Relaxed crystal structures

Gd2Mg2Ni2Cd (Cmmm), relaxed in r2SCAN:
{"group": "Cmmm", "cell": {"a": 3.916, "b": 20.757, "c": 3.638}, "sites": [["Gd", "4i", 0, 0.1753, 0], ["Mg", "4j", 0, 0.4239, 0.5], ["Ni", "4j", 0, 0.2885, 0.5], ["Cd", "2a", 0, 0, 0]]}

Y4MgNi4 (Immm), relaxed in r2SCAN:
{"group": "Immm", "cell": {"a": 3.94, "b": 24.945, "c": 3.768}, "sites": [["Mg", "2a", 0, 0, 0], ["Y", "4g", 0, 0.42, 0], ["Y", "4h", 0, 0.2021, 0.5], ["Ni", "4g", 0, 0.1154, 0], ["Ni", "4h", 0, 0.3281, 0.5]]}

Y4MgNi4H (Imm2), no spin, relaxed in r2SCAN:
{"group": "Imm2", "cell": {"a": 3.903, "b": 3.756, "c": 25.528}, "sites": [["Mg", "2a", 0, 0, 0], ["Y", "2a", 0, 0, 0.4206], ["Y", "2a", 0, 0, 0.5796], ["Y", "2b", 0, 0.5, 0.2036], ["Y", "2b", 0, 0.5, 0.7965], ["Ni", "2a", 0, 0, 0.1124], ["Ni", "2a", 0, 0, 0.8883], ["Ni", "2b", 0, 0.5, 0.3367], ["Ni", "2b", 0, 0.5, 0.6645], ["H", "2a", 0, 0, 0.2533]]}

Sc4MgNi2Pd2 (I4/mmm), relaxed in r2SCAN:
{"group": "I4/mmm", "cell": {"a": 3.195, "c": 30.628}, "sites": [["Mg", "2a", 0, 0, 0], ["Pd", "4e", 0, 0, 0.4478], ["Sc", "4e", 0, 0, 0.1059], ["Ni", "4e", 0, 0, 0.3431], ["Sc", "4e", 0, 0, 0.2061]]}

Sc4MgNi2Pd2 (I4/mmm), relaxed in BEEF-vdW:
{"group": "I4/mmm", "cell": {"a": 3.23, "c": 30.747}, "sites": [["Mg", "2a", 0, 0, 0], ["Pd", "4e", 0, 0, 0.446], ["Sc", "4e", 0, 0, 0.1082], ["Ni", "4e", 0, 0, 0.3405], ["Sc", "4e", 0, 0, 0.2085]]}

Sc3MgNi2Ag (P4/nmm), relaxed in r2SCAN:
{"group": "P4/nmm", "origin": 2, "cell": {"a": 3.185, "c": 24.549}, "sites": [["Mg", "2c", 0.25, 0.25, 0.0459], ["Ag", "2c", 0.25, 0.25, 0.8839], ["Sc", "2c", 0.25, 0.25, 0.1942], ["Ni", "2c", 0.25, 0.25, 0.7448], ["Sc", "2c", 0.25, 0.25, 0.3199], ["Ni", "2c", 0.25, 0.25, 0.6159], ["Sc", "2c", 0.25, 0.25, 0.4451]]}

Y3MgNi2Ag (Pmmn), relaxed in r2SCAN:
{"group": "Pmmn", "origin": 2, "cell": {"a": 3.819, "b": 3.689, "c": 21.706}, "sites": [["Mg", "2a", 0.25, 0.25, 0.0384], ["Y", "2a", 0.25, 0.25, 0.8663], ["Ni", "2a", 0.25, 0.25, 0.1707], ["Ni", "2b", 0.25, 0.75, 0.7632], ["Y", "2b", 0.25, 0.75, 0.28], ["Ag", "2b", 0.25, 0.75, 0.6334], ["Y", "2b", 0.25, 0.75, 0.4445]]}

Y3MgNi2Cu (Pmmn), relaxed in r2SCAN:
{"group": "Pmmn", "origin": 2, "cell": {"a": 3.761, "b": 3.656, "c": 21.41}, "sites": [["Mg", "2a", 0.25, 0.25, 0.0393], ["Y", "2a", 0.25, 0.25, 0.863], ["Ni", "2a", 0.25, 0.25, 0.1753], ["Ni", "2b", 0.25, 0.75, 0.756], ["Y", "2b", 0.25, 0.75, 0.2871], ["Cu", "2b", 0.25, 0.75, 0.6333], ["Y", "2b", 0.25, 0.75, 0.4424]]}

Y2MgNiCd (Cmcm), relaxed in r2SCAN:
{"group": "Cmcm", "cell": {"a": 3.701, "b": 32.908, "c": 3.811}, "sites": [["Ni", "4c", 0, 0.0241, 0.25], ["Y", "4c", 0, 0.4526, 0.25], ["Mg", "4c", 0, 0.1101, 0.25], ["Cd", "4c", 0, 0.3423, 0.25], ["Y", "4c", 0, 0.2142, 0.25]]}

Lu2MgNiCd (Cmcm), relaxed in r2SCAN:
{"group": "Cmcm", "cell": {"a": 3.587, "b": 32.633, "c": 3.716}, "sites": [["Ni", "4c", 0, 0.0245, 0.25], ["Lu", "4c", 0, 0.4536, 0.25], ["Mg", "4c", 0, 0.1099, 0.25], ["Cd", "4c", 0, 0.3408, 0.25], ["Lu", "4c", 0, 0.2162, 0.25]]}

Lu2MgNiCd (Amm2), relaxed in r2SCAN:
{"group": "Amm2", "cell": {"a": 3.735, "b": 3.599, "c": 32.32}, "sites": [["Ni", "2a", 0, 0, 0.0242], ["Lu", "2b", 0.5, 0, 0.5469], ["Mg", "2a", 0, 0, 0.1105], ["Cd", "2b", 0.5, 0, 0.6598], ["Lu", "2a", 0, 0, 0.2175], ["Cd", "2b", 0.5, 0, 0.7745], ["Lu", "2a", 0, 0, 0.3284], ["Mg", "2b", 0.5, 0, 0.8904], ["Lu", "2a", 0, 0, 0.4518], ["Ni", "2b", 0.5, 0, 0.9784]]}

Lu2MgNiCd (P4mm), relaxed in r2SCAN:
{"group": "P4mm", "cell": {"a": 3.319, "c": 19.207}, "sites": [["Lu", "1a", 0, 0, 0], ["Ni", "1b", 0.5, 0.5, 0.0821], ["Lu", "1a", 0, 0, 0.1649], ["Cd", "1b", 0.5, 0.5, 0.2781], ["Lu", "1a", 0, 0, 0.3912], ["Ni", "1b", 0.5, 0.5, 0.4734], ["Lu", "1a", 0, 0, 0.5569], ["Cd", "1b", 0.5, 0.5, 0.6713], ["Mg", "1a", 0, 0, 0.7671], ["Mg", "1b", 0.5, 0.5, 0.875]]}
